Relaxed point defects in CdSrCaF6 (P4/nmm)

Each is one defect in a periodic cell, named by the atoms that it adds and removes. Nearby atoms may have rearranged, and its site needn't be the most stable one. Unless it was free, the lattice is the bulk crystal's, which may come from another functional.

One interstitial Ca atom (Ca11Cd10F60Sr10, charge +1, atomic moments summing to 0.5 μB), loosely relaxed in r2SCAN:
91
Lattice="-3.9087 -7.8174 0 -7.8174 3.9087 0 3.9087 0 -16.6892" pbc="T T T"
F 1.058 -4.885 -16.637
F -4.877 -2.869 -16.626
F -2.984 -0.984 -16.627
F -4.87 0.914 -16.621
Cd -7.029 -3.077 -15.393
Cd -2.778 -3.128 -15.397
Cd 0.842 -2.736 -15.394
Cd 0.98 0.977 -15.379
Cd -2.734 1.124 -15.4
Ca -4.876 -0.98 -15.314
F -0.997 -6.846 -13.998
F -2.926 -4.908 -13.997
F -4.903 -2.855 -13.982
F -0.97 -2.934 -13.997
F -6.759 -0.968 -13.989
F -3.01 -0.996 -13.976
F 0.976 -0.953 -13.997
F -4.876 0.895 -13.98
F -0.955 0.98 -13.999
F -2.932 2.927 -13.997
Sr -4.875 -4.874 -12.484
Sr -0.963 -4.897 -12.483
Sr -0.988 -0.967 -12.483
Sr -4.896 2.918 -12.482
Sr -4.887 -0.98 -12.231
F -0.975 -6.854 -11.027
F -6.84 -4.886 -11.027
F -2.916 -4.884 -11.027
F -4.882 -2.967 -10.964
F -0.977 -2.931 -11.025
F -6.874 -0.983 -10.962
F -2.897 -0.973 -10.964
F 0.964 -0.98 -11.027
F -4.893 1.009 -10.963
F -0.977 0.992 -11.029
Ca -2.931 -6.841 -9.672
Ca -6.86 -2.951 -9.629
Ca -2.912 -2.953 -9.63
Ca -6.863 0.995 -9.628
Ca -2.912 0.996 -9.633
F -6.839 -4.887 -8.335
F -2.924 -4.896 -8.338
F -8.802 -2.94 -8.337
F -4.884 -2.936 -8.33
F -0.979 -2.935 -8.326
F -6.845 -0.981 -8.323
F -2.93 -0.977 -8.332
F 0.969 -0.971 -8.343
F -4.889 0.979 -8.331
F -0.97 0.981 -8.343
Ca -4.879 -4.888 -7.004
Ca -0.975 -4.895 -6.994
Ca -4.888 -0.976 -7.008
Ca -0.984 -0.975 -7.004
Ca -4.89 2.928 -7.004
F -6.839 -4.89 -5.676
F -2.931 -4.889 -5.659
F -8.797 -2.938 -5.659
F -4.887 -2.934 -5.674
F -0.981 -2.934 -5.659
F -6.842 -0.98 -5.653
F -2.937 -0.975 -5.671
F -4.889 0.979 -5.669
F -0.982 0.973 -5.675
F -6.845 2.928 -5.679
Sr -2.948 -6.856 -4.21
Sr -6.827 -2.947 -4.208
Sr -2.947 -2.917 -4.208
Sr -6.832 0.989 -4.207
Sr -2.935 0.978 -4.199
F -4.886 -6.835 -2.712
F -6.845 -4.884 -2.711
F -2.956 -4.887 -2.706
F -8.798 -2.955 -2.703
F -4.887 -2.929 -2.705
F -0.98 -2.909 -2.697
F -6.822 -0.977 -2.698
F -2.928 -0.976 -2.71
F -4.891 0.974 -2.711
F -6.843 2.932 -2.708
Cd -8.799 -0.98 -1.589
Cd -8.784 -4.897 -1.402
Cd -4.896 -4.895 -1.403
Cd -4.874 -0.967 -1.401
Cd -0.985 -0.962 -1.403
F -6.858 -4.925 -0.054
F -4.874 -2.937 -0.07
F -2.904 -0.94 -0.053
F -4.844 0.956 -0.051
F -6.835 2.936 -0.075
F -4.917 -6.815 -0.049

F in place of one Sr atom (Ca10Cd10F61Sr9, charge -1), loosely relaxed in r2SCAN:
90
Lattice="-3.9087 -7.8174 0 -7.8174 3.9087 0 3.9087 0 -16.6892" pbc="T T T"
F 0.967 -0.98 -16.687
F -0.997 0.911 -16.671
F -4.898 1.026 -16.668
F -2.97 -4.898 -16.551
F -1.015 -2.927 -16.591
F -2.985 -0.986 -16.562
Cd -6.851 -2.931 -15.407
Cd 0.951 -2.921 -15.369
Cd -2.94 0.975 -15.354
Cd 0.972 0.956 -15.365
Cd -2.953 -2.935 -15.34
F -4.903 -2.936 -14.066
F -6.852 -0.99 -14.052
F -0.982 -6.845 -14.04
F -2.935 -4.89 -13.969
F -0.971 -2.93 -13.976
F -2.934 -0.975 -13.968
F 0.967 -0.97 -14.025
F -4.908 0.977 -14.031
F -0.983 0.975 -14.024
F -2.941 2.929 -14.042
Sr -4.896 -4.885 -12.539
Sr -0.982 -4.893 -12.531
Sr -4.901 -0.983 -12.548
Sr -0.98 -0.975 -12.519
Sr -4.891 2.936 -12.544
F -6.851 -4.892 -11.093
F -4.895 -2.932 -11.085
F -6.845 -0.977 -11.088
F -4.891 0.978 -11.065
F -0.991 -6.844 -11.032
F -2.94 -4.89 -11.04
F -0.984 -2.934 -11.042
F -2.943 -0.978 -11.047
F 0.979 -0.967 -11.05
F -0.977 0.981 -11.039
Ca -2.936 -6.834 -9.657
Ca -6.854 -2.933 -9.704
Ca -2.949 -2.925 -9.69
Ca -6.843 0.979 -9.704
Ca -2.931 0.961 -9.694
F -6.858 -4.895 -8.454
F -2.93 -4.859 -8.356
F -4.914 -2.932 -8.424
F -0.976 -2.891 -8.363
F -6.87 -0.977 -8.443
F 0.979 -0.992 -8.359
F -4.89 0.933 -8.376
F -8.817 -2.933 -8.314
F -2.928 -0.985 -8.347
F -0.979 0.978 -8.346
Ca -4.899 -4.859 -6.984
Ca -0.952 -4.79 -7.024
Ca -4.92 -1.019 -6.956
Ca -0.985 -0.951 -6.969
Ca -4.848 2.823 -7.03
F -8.584 -2.948 -5.891
F -6.831 -5.027 -5.834
F -4.766 -2.952 -5.786
F -6.872 -0.838 -5.807
F -2.842 -4.945 -5.634
F -1.026 -2.866 -5.639
F -2.925 -0.913 -5.629
F -4.898 0.96 -5.635
F -0.924 0.974 -5.631
F -6.781 2.943 -5.646
Sr -2.948 -6.86 -4.15
F -8.329 -2.958 -4.169
Sr -3.03 -2.913 -4.153
Sr -6.861 0.889 -4.155
Sr -2.934 1.092 -4.154
F -4.835 -6.841 -2.664
F -2.811 -4.937 -2.669
F -1.019 -2.841 -2.669
F -2.929 -0.915 -2.671
F -4.901 0.949 -2.675
F -6.77 2.943 -2.652
F -8.571 -2.958 -2.464
F -4.778 -2.959 -2.506
F -6.882 -0.846 -2.476
F -6.835 -5.027 -2.449
Cd -4.926 -1.023 -1.359
Cd -0.992 -0.95 -1.354
Cd -8.768 -5.001 -1.287
Cd -4.908 -4.855 -1.323
Cd -8.776 -0.877 -1.293
F -8.843 -2.936 -0.056
F -4.886 -6.829 -0.009
F -2.942 -4.854 -0.011
F -6.84 2.913 0.002

F in place of one Sr atom (Ca10Cd10F61Sr9, charge -3), loosely relaxed in r2SCAN:
90
Lattice="-3.9087 -7.8174 0 -7.8174 3.9087 0 3.9087 0 -16.6892" pbc="T T T"
F -0.96 -6.844 -16.66
F 0.985 -4.887 -16.665
F 0.993 -0.979 -16.664
F -4.871 0.981 -16.661
F -0.963 0.98 -16.659
F -2.919 2.934 -16.66
F -2.918 -4.883 -16.558
F -4.866 -2.924 -16.54
F -0.964 -2.936 -16.548
F -2.915 -0.978 -16.544
Cd -6.822 -2.937 -15.359
Cd 0.998 -2.931 -15.365
Cd -2.91 0.984 -15.363
Cd 1.001 0.975 -15.372
Cd -2.906 -2.934 -15.305
F -0.94 -6.844 -14.011
F -2.891 -4.902 -13.955
F -6.815 -0.982 -14.02
F 1.006 -0.968 -14.015
F -4.872 0.983 -14.013
F -0.938 0.974 -14.007
F -2.897 2.916 -14.008
F -4.854 -2.945 -13.947
F -0.941 -2.925 -13.935
F -2.885 -0.957 -13.948
Sr -4.834 -4.913 -12.478
Sr -0.952 -4.899 -12.48
Sr -4.852 -0.971 -12.518
Sr -0.925 -0.956 -12.468
Sr -4.867 2.939 -12.498
F -0.935 -6.848 -11.05
F -6.809 -4.901 -11.094
F -4.817 -2.928 -11.079
F -6.796 -0.987 -11.094
F -4.866 0.974 -11.052
F -2.888 -4.891 -11.008
F -0.938 -2.929 -11.027
F -2.903 -0.958 -11.038
F 1.019 -0.977 -11.036
F -0.94 0.977 -11.003
Ca -6.747 -2.944 -9.694
Ca -2.866 -2.882 -9.626
Ca -6.809 0.93 -9.641
Ca -2.943 0.987 -9.635
Ca -2.894 -6.838 -9.411
F -6.787 -4.868 -8.442
F -2.901 -4.746 -8.377
F -8.6 -2.917 -8.424
F -4.842 -2.909 -8.417
F 1.024 -1.126 -8.402
F -6.769 -0.995 -8.442
F -1.083 0.97 -8.368
F -0.924 -2.935 -8.311
F -2.884 -0.978 -8.324
F -4.84 0.967 -8.33
F -2.854 -6.882 -7.065
Ca -1.018 -5.019 -6.892
Ca -4.796 -4.934 -6.92
Ca -4.88 -0.985 -6.946
Ca -0.843 -0.9 -6.907
Ca -4.886 3.061 -6.899
F -6.786 -5.031 -5.842
F -4.766 -2.93 -5.789
F -6.845 -0.854 -5.831
F -1.033 -2.891 -5.595
F -2.902 -0.888 -5.609
F -4.881 0.972 -5.585
F -2.886 -4.818 -5.498
F -8.599 -2.949 -5.529
F -0.963 0.958 -5.482
F -6.802 2.781 -5.51
Sr -2.775 -6.873 -4.206
Sr -3.043 -2.855 -4.141
Sr -6.877 0.798 -4.138
Sr -2.927 1.127 -4.137
F -2.929 -4.874 -2.655
F -4.801 -6.844 -2.636
F -1.049 -2.92 -2.632
F -2.914 -0.879 -2.631
F -4.9 0.965 -2.632
F -6.853 2.846 -2.647
F -6.821 -4.963 -2.462
F -4.784 -2.896 -2.463
F -6.869 -0.92 -2.451
F -8.926 -2.96 -2.438
Cd -4.875 -4.862 -1.362
Cd -0.959 -0.967 -1.381
Cd -8.772 -4.88 -1.343
Cd -8.8 -1.01 -1.343
Cd -4.912 -0.984 -1.327

F in place of one Sr atom (Ca10Cd10F61Sr9, charge -2, atomic moments summing to 0.9 μB), loosely relaxed in r2SCAN:
90
Lattice="-3.9087 -7.8174 0 -7.8174 3.9087 0 3.9087 0 -16.6892" pbc="T T T"
F -0.96 -6.839 -16.68
F 0.988 -4.886 -16.663
F 0.99 -0.978 -16.656
F -4.869 0.981 -16.669
F -0.96 0.983 -16.67
F -2.917 2.937 -16.663
F -2.918 -4.881 -16.555
F -4.864 -2.929 -16.577
F -0.96 -2.933 -16.546
F -2.918 -0.977 -16.539
Cd -6.812 -2.932 -15.37
Cd 1.008 -2.931 -15.365
Cd -2.901 0.985 -15.369
Cd 1.009 0.976 -15.373
Cd -2.902 -2.93 -15.309
F -0.918 -6.844 -14.022
F -2.874 -4.894 -13.95
F -4.841 -2.94 -13.957
F -6.788 -0.978 -14.01
F 1.03 -0.963 -13.999
F -4.849 0.979 -14.014
F -0.922 0.974 -14.003
F -2.875 2.916 -14.006
F -0.914 -2.92 -13.936
F -2.869 -0.964 -13.936
Sr -4.824 -4.905 -12.503
Sr -0.925 -4.89 -12.513
Sr -4.832 -0.97 -12.523
Sr -0.91 -0.963 -12.493
Sr -4.832 2.929 -12.524
F -0.92 -6.846 -11.072
F -6.784 -4.901 -11.062
F -4.805 -2.931 -11.06
F -6.78 -0.98 -11.064
F -2.865 -4.895 -11.005
F -0.923 -2.928 -11.013
F -2.876 -0.964 -11.009
F 1.045 -0.972 -11.019
F -4.829 0.977 -11.027
F -0.909 0.975 -10.986
Ca -6.753 -2.942 -9.702
Ca -6.796 0.957 -9.667
Ca -2.854 -6.841 -9.589
Ca -2.884 -2.907 -9.649
Ca -2.872 0.971 -9.635
F -8.631 -2.955 -8.455
F -6.757 -4.903 -8.404
F -2.916 -4.819 -8.353
F -4.847 -2.903 -8.396
F 1.003 -1.055 -8.362
F -6.805 -0.969 -8.413
F -0.939 -2.923 -8.324
F -2.874 -0.971 -8.31
F -4.833 0.966 -8.342
F -0.913 0.959 -8.301
Ca -0.992 -4.858 -6.976
Ca -4.87 2.886 -6.984
Ca -4.871 -4.86 -6.903
Ca -4.911 -0.995 -6.931
Ca -0.935 -0.965 -6.889
F -2.563 -6.87 -6.791
F -6.863 -4.955 -5.784
F -4.807 -2.91 -5.763
F -6.898 -0.917 -5.788
F -8.723 -2.951 -5.693
F -1.056 -2.914 -5.618
F -2.92 -0.899 -5.605
F -4.907 0.95 -5.617
F -0.973 0.987 -5.571
F -2.911 -4.81 -5.512
F -6.836 2.779 -5.523
Sr -2.885 -6.874 -4.12
Sr -3.073 -2.859 -4.103
Sr -6.896 0.801 -4.112
Sr -2.943 1.119 -4.125
F -4.846 -6.849 -2.657
F -4.919 0.979 -2.653
F -2.962 -4.885 -2.646
F -1.071 -2.927 -2.645
F -2.937 -0.878 -2.63
F -6.887 2.851 -2.645
F -6.835 -4.962 -2.473
F -8.922 -2.96 -2.515
F -4.817 -2.893 -2.464
F -6.884 -0.919 -2.45
Cd -0.984 -0.976 -1.355
Cd -8.776 -4.867 -1.339
Cd -4.904 -4.847 -1.332
Cd -8.809 -1.021 -1.334
Cd -4.926 -0.982 -1.312

F in place of one Ca atom (Ca9Cd10F61Sr10, charge -1), loosely relaxed in r2SCAN:
90
Lattice="-3.9087 -7.8174 0 -7.8174 3.9087 0 3.9087 0 -16.6892" pbc="T T T"
F -0.963 -6.845 -16.656
F -0.971 -2.925 -16.681
Cd -6.818 -2.969 -15.377
Cd 0.993 -2.953 -15.379
Cd -2.927 -2.936 -15.374
Cd -2.926 0.947 -15.368
Cd 0.999 0.951 -15.372
F -2.869 -4.902 -14.14
F -4.878 -2.985 -14.075
F -6.809 -1.025 -14.117
F 0.986 -1.018 -14.069
F -0.943 0.904 -14.077
F -2.918 2.892 -14.146
F -0.961 -6.884 -13.97
F -0.946 -2.94 -14.043
F -2.927 -1.012 -14.043
F -4.884 0.913 -14.041
Sr -4.797 -4.981 -12.584
Sr -0.91 -4.873 -12.579
Sr -4.883 2.847 -12.56
Sr -4.894 -1.057 -12.495
Sr -0.979 -1 -12.514
F -2.877 2.481 -11.445
F -2.778 -5.388 -11.277
F -4.492 -3.072 -11.249
F -6.859 -0.825 -11.183
F 1.003 -0.994 -11.069
F -1.093 -2.951 -11.041
F -2.939 -0.908 -11.047
F -4.945 0.939 -11.014
F -0.954 0.868 -10.97
F -8.629 -3.054 -10.792
Ca -2.965 1.003 -9.75
F -7.717 -3.859 -9.668
Ca -6.886 0.928 -9.7
Ca -3.026 -6.885 -9.604
Ca -2.977 -2.812 -9.632
F -3.026 -4.807 -8.494
F -6.879 -4.795 -8.42
F -1.086 -2.874 -8.306
F 0.858 -1.046 -8.349
F -2.94 -0.857 -8.34
F -4.867 1.081 -8.331
F -1.055 1.071 -8.284
F -4.752 -2.82 -8.206
F -6.888 -0.755 -8.204
F -9.278 -2.873 -7.992
Ca -4.859 -4.761 -7.038
Ca -0.988 -4.833 -7.013
Ca -4.949 -0.909 -7.027
Ca -1.029 -0.926 -6.994
Ca -4.966 2.988 -6.991
F -6.848 -4.838 -5.729
F -2.943 -4.824 -5.682
F -4.9 -2.883 -5.572
F -0.991 -2.867 -5.611
F -6.861 -0.94 -5.575
F -2.961 -0.923 -5.639
F -4.917 1.045 -5.617
F -0.984 1.042 -5.619
F -6.879 2.985 -5.638
F -8.782 -2.904 -5.509
Sr -2.949 -6.784 -4.165
Sr -2.94 -2.879 -4.163
Sr -6.858 1.022 -4.153
Sr -2.939 1.035 -4.191
Sr -6.835 -2.899 -4.143
F -6.837 -4.853 -2.687
F -2.935 -4.838 -2.682
F -2.929 -0.922 -2.678
F -4.888 1.017 -2.662
F -6.851 2.982 -2.689
F -4.9 -6.796 -2.634
F -8.805 -2.896 -2.633
F -4.878 -2.892 -2.627
F -0.986 -2.898 -2.642
F -6.838 -0.936 -2.643
Cd -8.793 -4.87 -1.339
Cd -4.885 -4.866 -1.324
Cd -8.793 -0.962 -1.326
Cd -4.878 -0.953 -1.325
Cd -0.974 -0.954 -1.336
F -6.834 -4.897 -0.059
F -6.836 2.917 -0.069
F -2.932 -4.894 -0.049
F -8.782 -2.928 -0.014
F -6.834 -0.978 -0.008
F -2.918 -0.983 -0.03
F -8.789 0.977 -0.004
F -4.875 0.975 -0.014

F in place of one Ca atom (Ca9Cd10F61Sr10, charge -3), loosely relaxed in r2SCAN:
90
Lattice="-3.9087 -7.8174 0 -7.8174 3.9087 0 3.9087 0 -16.6892" pbc="T T T"
F -2.934 -4.863 -16.67
F -1.005 -2.895 -16.679
F 0.957 -0.929 -16.669
Cd -2.96 -2.947 -15.311
Cd 0.915 -2.87 -15.306
Cd -6.83 -2.833 -15.33
Cd 1.03 1.008 -15.304
Cd -2.925 1.027 -15.138
F -0.974 -6.79 -14.052
F -2.911 -1.074 -14.126
F -5.014 1.029 -14.138
F -0.83 1.041 -14.111
F -2.938 3.114 -14.125
F -2.937 -4.823 -13.984
F -4.901 -2.87 -14.045
F -0.97 -2.891 -13.993
F -6.851 -0.932 -14.048
F 0.98 -0.927 -13.97
F -2.922 1.001 -12.68
Sr -4.804 -0.842 -12.468
Sr -1.059 -0.849 -12.473
Sr -4.996 -4.868 -12.44
Sr -0.977 -4.873 -12.436
Sr -4.786 2.893 -12.436
F -1.206 -6.855 -11.176
F -4.648 -2.852 -11.242
F -6.827 -0.718 -11.203
F -2.954 -4.86 -10.981
F -6.832 -4.79 -10.952
F -1.073 -2.87 -11.022
F 0.926 -1.031 -11.03
F -2.898 -0.926 -10.866
F -4.924 1.041 -10.886
F -0.871 1.018 -10.921
Ca -2.856 -6.851 -9.671
Ca -3.019 -2.899 -9.684
Ca -6.893 0.952 -9.687
Ca -2.923 1.106 -9.715
F -2.934 -4.872 -8.309
F -1.077 -2.884 -8.311
F 0.936 -1.029 -8.306
F -2.935 -0.847 -8.262
F -4.927 1.008 -8.294
F -0.891 0.984 -8.288
F -8.966 -2.94 -8.169
F -4.723 -2.894 -8.178
F -6.893 -0.782 -8.196
F -6.826 -5.087 -8.116
Ca -0.982 -4.897 -7.05
Ca -4.939 -0.954 -7.063
Ca -4.9 -4.836 -7.038
Ca -1.006 -0.944 -7.032
Ca -4.872 2.954 -7.042
F -2.947 -4.853 -5.612
F -8.809 -2.901 -5.551
F -4.919 -2.899 -5.551
F -0.999 -2.901 -5.626
F -6.867 -0.957 -5.562
F -2.951 -0.95 -5.595
F -4.908 0.999 -5.609
F -1.001 1.009 -5.608
F -6.862 2.967 -5.622
F -6.866 -4.845 -5.52
Sr -2.957 -6.808 -4.157
Sr -2.958 -2.893 -4.156
Sr -6.865 1.011 -4.169
Sr -2.952 1.001 -4.151
Sr -6.861 -2.896 -4.119
F -4.908 -6.81 -2.656
F -2.954 -4.849 -2.658
F -1 -2.892 -2.679
F -4.913 1.017 -2.661
F -6.864 2.966 -2.668
F -6.867 -4.859 -2.613
F -8.828 -2.891 -2.633
F -4.903 -2.889 -2.622
F -6.863 -0.927 -2.645
F -2.96 -0.945 -2.626
Cd -8.831 -4.866 -1.28
Cd -4.902 -4.847 -1.306
Cd -0.983 -0.957 -1.29
Cd -8.797 -0.918 -1.286
Cd -4.921 -0.917 -1.272
F -4.888 -6.798 -0.027
F -2.952 -4.832 -0.024
F -8.803 -2.895 -0.019
F -6.862 -0.92 -0.009
F -8.817 1.023 -0.034
F -4.915 1.019 -0.008
F -6.859 2.954 -0.018

F in place of one Ca atom (Ca9Cd10F61Sr10, charge -2, atomic moments summing to 0.9 μB), loosely relaxed in r2SCAN:
90
Lattice="-3.9087 -7.8174 0 -7.8174 3.9087 0 3.9087 0 -16.6892" pbc="T T T"
F -2.942 -4.826 -16.676
F -4.896 -2.873 -16.685
F -0.998 -2.878 -16.663
F -2.942 -0.915 -16.658
F 0.966 -0.927 -16.673
Cd -2.944 -2.865 -15.311
Cd 0.929 -2.878 -15.322
Cd -6.841 -2.839 -15.345
Cd 0.988 1.025 -15.346
Cd -2.945 1.065 -15.295
F -1.008 -6.801 -14.06
F -4.962 1.021 -14.098
F -0.919 1.03 -14.093
F -2.931 3.097 -14.114
F -2.92 -4.824 -14.033
F -1.009 -2.86 -13.993
F -4.864 -2.844 -14.037
F -6.856 -0.931 -14.046
F -2.942 -0.89 -14.023
F 0.934 -0.935 -14.005
Sr -4.863 -4.852 -12.52
Sr -0.971 -4.871 -12.455
Sr -4.916 2.931 -12.514
Sr -4.882 -0.883 -12.427
Sr -1.04 -0.875 -12.448
F -2.926 1.241 -12.411
F -1.145 -6.87 -11.178
F -4.738 -2.91 -11.192
F -6.86 -0.723 -11.169
F -6.827 -4.993 -11.072
F -2.928 -4.872 -11.017
F -1.076 -2.869 -11.024
F 0.926 -1.018 -11.041
F -2.938 -0.953 -10.92
F -0.873 1.024 -10.929
F -4.937 1.059 -10.892
Ca -2.856 -6.848 -9.659
Ca -3.021 -2.926 -9.665
Ca -6.897 0.955 -9.652
Ca -2.926 0.966 -9.615
F -2.947 -4.885 -8.332
F -1.078 -2.894 -8.311
F 0.949 -1.03 -8.316
F -2.928 -0.911 -8.266
F -4.89 0.982 -8.284
F -0.917 0.955 -8.286
F -6.826 -5.048 -8.24
F -8.964 -2.937 -8.179
F -4.733 -2.898 -8.183
F -6.884 -0.772 -8.179
Ca -0.983 -4.899 -7.035
Ca -4.912 -4.842 -7.045
Ca -4.945 -0.979 -7.025
Ca -0.984 -0.969 -7.003
Ca -4.859 2.956 -7.042
F -6.852 -4.852 -5.576
F -2.95 -4.857 -5.622
F -8.797 -2.909 -5.551
F -0.989 -2.91 -5.612
F -2.944 -0.956 -5.599
F -4.899 1 -5.606
F -0.997 0.999 -5.609
F -6.849 2.962 -5.621
F -4.914 -2.912 -5.547
F -6.86 -0.963 -5.546
Sr -2.949 -6.808 -4.167
Sr -2.949 -2.906 -4.16
Sr -6.851 1.009 -4.165
Sr -2.948 1.003 -4.161
Sr -6.856 -2.906 -4.124
F -0.991 -2.898 -2.657
F -6.855 2.966 -2.663
F -4.903 -6.807 -2.649
F -6.855 -4.864 -2.625
F -2.948 -4.855 -2.645
F -8.82 -2.893 -2.622
F -4.894 -2.894 -2.611
F -6.854 -0.936 -2.617
F -2.948 -0.947 -2.633
F -4.901 1.013 -2.649
Cd -8.811 -4.844 -1.304
Cd -4.902 -4.843 -1.308
Cd -8.802 -0.923 -1.3
Cd -4.903 -0.925 -1.293
Cd -0.986 -0.94 -1.316
F -4.892 -6.787 -0.016
F -2.95 -4.818 -0.008
F -8.801 1.033 -0.017
F -4.904 1.03 -0.011
F -6.852 2.977 -0.029

F in place of one Cd atom (Ca10Cd9F61Sr10, charge -1), loosely relaxed in r2SCAN:
90
Lattice="-3.9087 -7.8174 0 -7.8174 3.9087 0 3.9087 0 -16.6892" pbc="T T T"
F -3.008 -4.917 -16.658
F 0.87 -1.101 -16.685
Cd -2.968 0.909 -15.489
Cd 0.88 0.924 -15.458
Cd 0.923 -2.966 -15.395
Cd -2.977 -2.943 -15.405
F -7.587 -3.732 -14.264
F -1.103 -6.581 -14.134
F -2.583 2.746 -14.136
F -2.831 -5.039 -13.964
F -1.094 -2.864 -14.019
F 1.016 -0.943 -14.003
F -2.891 -0.838 -14.045
F -0.928 1.005 -14.01
F -4.764 1.086 -14.014
F -4.503 -2.933 -13.806
F -6.814 -0.621 -13.834
Sr -4.847 -0.939 -12.571
Sr -0.973 -0.932 -12.558
Sr -4.75 -4.87 -12.478
Sr -0.923 -4.768 -12.487
Sr -4.904 2.91 -12.488
F -0.947 -6.815 -11.077
F -6.806 -4.87 -11.076
F -2.86 -4.846 -10.96
F -4.86 -2.902 -10.98
F -0.95 -2.857 -10.992
F -6.801 -0.953 -10.978
F 0.997 -0.954 -11.018
F -2.908 -0.94 -11.016
F -4.866 1.004 -11.001
F -0.934 0.995 -11.001
Ca -2.905 -6.824 -9.674
Ca -6.814 -2.91 -9.695
Ca -2.916 -2.89 -9.659
Ca -6.822 0.991 -9.663
Ca -2.906 0.993 -9.685
F -6.828 -4.871 -8.358
F -8.775 -2.923 -8.361
F -2.922 -4.871 -8.322
F -4.875 -2.915 -8.314
F -0.963 -2.92 -8.319
F -6.829 -0.964 -8.316
F -2.922 -0.953 -8.322
F 0.992 -0.961 -8.339
F -4.867 0.985 -8.327
F -0.96 0.988 -8.335
Ca -4.884 -4.878 -6.987
Ca -0.969 -4.882 -6.984
Ca -4.885 -0.976 -6.968
Ca -0.976 -0.974 -6.98
Ca -4.878 2.93 -6.991
F -6.845 -4.898 -5.653
F -2.932 -4.883 -5.663
F -8.793 -2.938 -5.679
F -0.997 0.977 -5.67
F -6.842 2.913 -5.675
F -4.892 -2.938 -5.633
F -0.986 -2.936 -5.64
F -6.843 -0.993 -5.637
F -2.935 -0.984 -5.634
F -4.897 0.974 -5.643
Sr -2.944 -6.85 -4.173
Sr -6.853 -2.956 -4.126
Sr -2.937 -2.944 -4.121
Sr -6.859 0.962 -4.125
Sr -2.949 0.974 -4.121
F -4.887 -6.851 -2.741
F -2.946 -4.914 -2.721
F -8.824 -2.952 -2.725
F -4.896 -2.964 -2.672
F -0.992 -2.954 -2.651
F -6.865 -1.003 -2.688
F -2.949 -0.985 -2.66
F -4.909 0.97 -2.67
F -6.863 2.934 -2.746
F -6.859 -4.9 -2.639
Cd -4.916 -4.962 -1.265
Cd -8.854 -4.854 -1.283
Cd -8.904 -1.043 -1.268
Cd -4.931 -1.03 -1.343
Cd -0.987 -1.006 -1.302
F -6.875 2.697 -0.153
F -5.167 -6.93 -0.147
F -3.029 -4.769 -0.079
F -8.698 -2.94 -0.076
F -6.873 -0.986 -0.055
F -5.007 -2.955 -0.015
F -8.869 0.925 0.002
F -4.898 0.892 -0.043

F in place of one Cd atom (Ca10Cd9F61Sr10, charge -3), relaxed in r2SCAN:
90
Lattice="-3.9087 -7.8174 0 -7.8174 3.9087 0 3.9087 0 -16.6892" pbc="T T T"
Cd -2.929 -2.927 -15.38
Cd 0.971 -2.935 -15.382
Cd -2.931 0.984 -15.385
Cd 0.966 0.97 -15.386
F -1.268 -6.888 -14.017
F -2.935 -4.898 -14.029
F 0.931 -4.619 -14.013
F -4.595 -2.896 -13.995
F -1.095 -2.923 -14.021
F 0.956 -1.098 -14.017
F -2.918 -0.858 -14.023
F -4.892 0.974 -14.038
F -0.868 0.954 -14.021
F -2.888 2.654 -14.001
Sr -0.902 -5.026 -12.613
Sr -4.957 -4.769 -12.605
Sr -5.012 -1.059 -12.61
Sr -0.986 -0.988 -12.578
Sr -4.761 3.002 -12.611
F -6.83 -2.95 -12.355
F -2.93 -4.893 -11.037
F -0.978 -2.937 -11.031
F -2.933 -0.987 -11.031
F 0.967 -0.977 -11.037
F -4.893 0.977 -11.036
F -0.986 0.964 -11.033
F -1.11 -6.869 -10.915
F -6.82 -5.021 -10.905
F -4.755 -2.92 -10.906
F -6.861 -0.849 -10.906
Ca -6.84 -2.939 -9.924
Ca -2.986 -6.829 -9.73
Ca -2.887 -2.956 -9.729
Ca -2.958 0.922 -9.727
Ca -6.832 1.028 -9.728
F -6.856 -4.904 -8.307
F -2.941 -4.894 -8.335
F -8.805 -2.934 -8.32
F -4.891 -2.94 -8.307
F -0.967 -2.928 -8.322
F -6.848 -0.975 -8.309
F -2.937 -1.006 -8.322
F 0.959 -0.96 -8.331
F -4.9 0.968 -8.327
F -1.005 0.96 -8.33
Ca -4.914 -4.876 -7.037
Ca -0.97 -4.908 -7.037
Ca -4.915 -1.001 -7.029
Ca -0.991 -0.984 -7.011
Ca -4.881 2.938 -7.037
F -2.942 -4.884 -5.695
F -8.792 -2.942 -5.673
F -0.988 -2.945 -5.663
F -2.948 -0.989 -5.662
F -4.9 0.965 -5.668
F -1 0.97 -5.69
F -6.851 2.909 -5.688
F -6.853 -4.895 -5.646
F -4.9 -2.94 -5.642
F -6.853 -0.994 -5.642
Sr -2.942 -6.849 -4.193
Sr -6.85 -2.947 -4.134
Sr -2.937 -2.944 -4.147
Sr -6.855 0.964 -4.147
Sr -2.947 0.97 -4.148
F -4.887 -6.848 -2.787
F -2.935 -4.912 -2.783
F -8.821 -2.955 -2.775
F -6.862 2.932 -2.779
F -6.849 -4.901 -2.699
F -4.888 -2.945 -2.704
F -0.988 -2.943 -2.709
F -6.858 -0.993 -2.705
F -2.94 -0.982 -2.711
F -4.904 0.969 -2.714
Cd -4.884 -4.926 -1.28
Cd -8.806 -4.847 -1.273
Cd -8.836 -0.987 -1.279
Cd -4.89 -0.981 -1.316
Cd -0.939 -0.971 -1.28
F -5.091 -6.872 -0.182
F -2.969 -4.687 -0.179
F -8.597 -2.893 -0.169
F -6.808 2.752 -0.167
F -6.81 -0.895 -0.051
F -4.813 0.947 -0.06
F -8.791 0.978 -0.053
F -6.843 -4.879 -0.043
F -4.964 -2.9 -0.05
F -2.963 -1.059 -0.05
